Relaxed surfaces of Gd3Bi2O8 (Cm)

Miller indices refer to the conventional cell with roughly a = 13.2 Å, b = 3.8 Å, c = 9.6 Å, beta = 120.0°. A slab's termination, or an adsorbate's site, needn't be the most stable one. Unless it was free, the lattice is the bulk crystal's, which may come from another functional.

A (40-3) slab (16 Bi, 24 Gd and 64 O atoms, net moment 0.1 μB), relaxed in r2SCAN+rVV10 with the first 38 atoms held:
104
Lattice="7.4417 0 0 1.8604 19.2134 0 0 0 27.3566" pbc="T T F"
O 3.721 1.868 11.903
O 7.442 1.868 11.903
O 3.721 4.841 11.912
O 7.442 4.841 11.912
Gd 1.86 3.362 12.157
Gd 5.581 3.362 12.157
Gd 3.721 16.727 12.427
Gd 7.442 16.727 12.427
O 1.86 18.113 12.641
O 5.581 18.113 12.641
O 1.86 15.2 12.737
O 5.581 15.2 12.737
O 1.86 7.303 13.297
O 5.581 7.303 13.297
O 1.86 10.176 13.322
O 5.581 10.176 13.322
Gd 3.721 11.29 13.324
Gd 7.442 11.29 13.324
Bi 3.721 6.054 13.739
Bi 7.442 6.054 13.739
Bi 3.721 0.826 14.034
Bi 7.442 0.826 14.034
O 1.86 2.016 14.06
O 5.581 2.016 14.06
O 1.86 4.767 14.228
O 5.581 4.767 14.228
O 3.721 13.15 14.707
O 7.442 13.15 14.707
O 3.721 16.123 14.716
O 7.442 16.123 14.716
Gd 1.86 14.644 14.961
Gd 5.581 14.644 14.961
Gd 1.86 8.796 15.23
Gd 5.581 8.796 15.23
O 3.721 10.182 15.444
O 7.442 10.182 15.444
O 3.721 7.269 15.54
O 7.442 7.269 15.54
O 7.259 3.862 7.646
O 4.059 3.925 7.679
O 3.666 6.881 7.722
O 7.456 6.884 7.741
Bi 1.547 2.624 8.018
Gd 5.559 7.847 7.963
Gd 1.846 7.922 8.059
Bi 5.554 2.674 8.28
O 4.224 1.226 8.693
O 7.298 1.424 8.688
O 1.873 9.885 9.034
O 5.564 9.672 9.134
O 5.623 12.438 9.252
O 1.913 12.75 9.262
Gd 3.716 5.325 9.528
Gd 7.428 5.39 9.589
Gd 3.73 11.364 9.558
Gd 7.516 11.377 9.577
O 1.813 3.777 9.738
O 5.556 6.708 9.821
O 1.852 6.739 9.893
O 5.625 3.846 9.954
O 7.649 15.242 10.533
O 3.52 15.304 10.508
O 3.727 18.227 10.503
Gd 3.753 0.008 10.586
O 7.438 18.124 10.573
Gd 9.276 19.194 10.594
Bi 5.489 14.218 10.753
Bi 1.86 14.074 10.919
Bi 5.562 8.732 11.334
O 3.722 9.939 11.333
O 7.422 9.88 11.322
Bi 1.864 8.753 11.459
O 7.828 12.586 11.517
O 3.616 12.715 11.483
O 2.307 18.744 15.929
O 5.56 18.539 16.032
O 3.731 2.238 16.102
O 7.429 2.295 16.114
Gd 1.868 3.38 16.093
Gd 5.575 3.409 16.11
Bi 3.717 17.271 16.553
Bi 3.719 12.049 16.713
Bi 7.441 12.013 16.729
O 1.842 13.1 16.713
O 5.597 13.097 16.715
Bi 7.283 17.145 16.71
O 2.101 16.029 16.902
O 5.371 15.988 16.946
O 1.873 5.206 17.48
O 5.582 5.266 17.505
O 1.861 8.23 17.463
O 5.584 8.239 17.474
Gd 3.727 7.008 17.742
Gd 7.44 7.007 17.741
Gd 0.093 0.839 17.84
Gd 3.751 0.861 17.876
O 7.506 18.938 18.099
O 3.793 18.659 18.178
O 1.884 2.373 18.278
O 5.565 2.499 18.305
Bi 1.869 4.364 19.437
Bi 5.584 4.387 19.453
O 3.698 5.568 19.561
O 7.478 5.563 19.552

A (11-4) slab (12 Bi, 18 Gd and 48 O atoms), relaxed in r2SCAN+rVV10 with the first 26 atoms held:
78
Lattice="6.7915 0 0 1.9687 15.3782 0 0 0 25.4719" pbc="T T F"
Bi 0.807 3.115 11.528
O 7.758 9.965 11.573
O 7.303 14.706 11.579
O 0.906 0.918 11.729
O 2.814 7.136 11.708
Gd 7.74 12.35 11.71
O 3.233 2.454 11.776
Gd 5.147 6.42 11.82
Bi 3.073 9.403 11.807
Gd 3.274 0.299 12.013
O 5.498 4.124 12
O 5.159 8.838 12.025
O 3.351 11.696 11.956
Bi 6.579 0.094 13.447
O 6.739 6.944 13.492
O 6.284 11.686 13.498
O 1.795 4.115 13.627
Gd 6.721 9.33 13.629
O 1.855 13.275 13.648
Gd 4.128 3.399 13.739
Bi 2.054 6.382 13.726
O 4.182 14.812 13.695
O 4.479 1.103 13.918
O 4.14 5.817 13.944
O 2.331 8.675 13.875
Gd 4.224 12.657 13.932
Bi 3.238 9.527 7.703
Bi 2.985 -0.001 7.883
O 0.89 0.773 7.872
O 7.194 5.214 7.88
O 5.324 8.76 7.927
O 4.745 12.407 7.938
O 2.939 7.46 7.975
Gd 1.078 2.977 8.151
Gd 5.386 6.594 8.194
Gd 7.038 12.378 8.242
O 3.288 2.019 8.446
O 7.923 10.332 8.452
O 6.951 14.588 8.482
Bi 1.829 6.235 9.428
Gd 6.679 0.002 9.703
O 6.37 2.414 9.702
O 4.265 5.546 9.727
O 3.834 10.211 9.686
O 2.006 12.948 9.678
O 1.989 3.99 9.869
Gd 6.282 9.473 9.866
Bi 4.028 12.384 9.864
O 4.277 14.568 9.945
O 6.518 7.207 10.019
Gd 4.275 3.354 10.07
O 6.074 11.904 10.253
O 5.795 3.96 15.414
Bi 7.553 12.407 15.394
O 0.88 1.313 15.468
Gd 3.187 0.392 15.646
O 5.261 8.611 15.563
O 3.007 11.786 15.574
O 1.345 6.154 15.666
Gd 5.637 6.313 15.71
O 7.571 10.132 15.748
O 3.261 2.697 15.804
Bi 1.196 3.518 15.807
O 5.334 13.456 15.828
Gd 3.162 9.574 15.976
O 1.822 13.869 16.974
O 4.909 0.896 17.088
Gd 4.776 3.307 17.241
O 3.94 5.356 17.227
Bi 0.123 0.549 17.295
Gd 3.939 12.828 17.318
Bi 6.364 9.273 17.36
O 4.671 10.739 17.449
O 6.588 7.005 17.637
O 2.455 8.46 17.627
Gd 2.012 6.483 17.723
O 3.997 15.258 17.725
O 6.93 2.557 17.91

A (40-1) slab (16 Bi, 24 Gd and 64 O atoms, net moment 1 μB), relaxed in r2SCAN+rVV10 with the first 42 atoms held:
104
Lattice="7.4417 0 0 -1.8604 16.8015 0 0 0 28.2032" pbc="T T F"
Bi 0 2.156 11.886
Bi 3.721 2.156 11.886
Gd 1.86 11.67 11.929
Gd 5.581 11.67 11.929
Bi 0 15.271 11.95
Bi 3.721 15.271 11.95
Gd 1.86 5.298 12.181
Gd 5.581 5.298 12.181
O 1.86 16.496 12.454
O 5.581 16.496 12.454
O 1.86 3.026 12.7
O 5.581 3.026 12.7
O 1.86 9.429 12.769
O 5.581 9.429 12.769
O 0 6.563 12.986
O 3.721 6.563 12.986
O 0 14.973 14.102
O 3.721 14.973 14.102
O 1.86 12.132 14.201
O 5.581 12.132 14.201
O 0 1.817 14.39
O 3.721 1.817 14.39
O 1.86 4.962 14.66
O 5.581 4.962 14.66
Gd 1.86 16.318 14.89
Gd 5.581 16.318 14.89
Gd 1.86 2.646 15.135
Gd 5.581 2.646 15.135
Bi 1.86 9.934 15.092
Bi 5.581 9.934 15.092
Bi 0 6.247 15.156
Bi 3.721 6.247 15.156
Gd 0 13.075 15.387
Gd 3.721 13.075 15.387
O 1.86 7.472 15.66
O 5.581 7.472 15.66
O 0 10.803 15.905
O 3.721 10.803 15.905
O 1.86 0.405 15.975
O 5.581 0.405 15.975
O 1.86 14.34 16.192
O 5.581 14.34 16.192
O 1.951 16.461 7.768
O 1.917 3.047 7.926
O 5.541 3.124 8.007
O -0.013 13.368 8.219
O 3.742 13.46 8.204
Gd 2.048 0.845 8.529
O 0.325 5.997 8.467
O 3.552 6.145 8.471
Gd 5.439 0.917 8.604
Bi 1.833 7.436 8.65
Gd 0.044 3.846 8.745
Bi 5.573 7.504 8.741
Gd 3.685 4 8.759
Bi 0.016 11.196 8.75
Bi 3.72 11.206 8.799
Gd 1.855 14.448 8.881
Gd 5.579 14.184 9.15
O -0.206 8.834 9.388
O 4.051 8.907 9.36
O 0.034 1.578 9.467
O 1.849 11.935 9.543
O 5.599 11.932 9.572
O 3.709 1.734 9.653
O -0.153 15.753 9.671
O 3.796 15.858 9.952
O 5.581 7.085 10.811
O 1.88 7.248 10.787
O 0.009 4.277 11.026
O 3.708 4.315 11.051
O 0.005 10.927 11.1
O 3.711 10.891 11.091
O 2.208 13.953 11.356
O 5.269 13.912 11.46
Gd -0.002 8.546 11.626
Gd 3.737 8.542 11.618
O 0.025 5.846 17.183
O 3.751 5.858 17.185
O 1.995 2.977 17.336
O 5.69 2.938 17.375
O 1.87 9.547 17.366
O 5.599 9.724 17.518
O 4.047 12.715 17.688
O -0.171 12.871 17.736
Bi 1.991 0.926 18.205
Bi 5.668 0.907 18.216
Gd 1.884 7.256 18.248
Gd 0.112 10.434 18.234
Gd 3.64 10.437 18.235
Gd 5.607 7.322 18.258
Bi 1.758 13.902 18.306
Bi 5.471 14.143 18.283
Gd 0.056 4.113 18.639
Gd 3.781 4.13 18.633
O 3.299 15.232 18.664
O 0.333 15.451 18.653
O 3.808 1.717 19.05
O 0.041 8.275 18.984
O 3.726 8.257 18.982
O 0.201 1.71 19.091
O 1.885 11.96 19.111
O 1.913 5.157 19.262
O 5.64 5.182 19.254
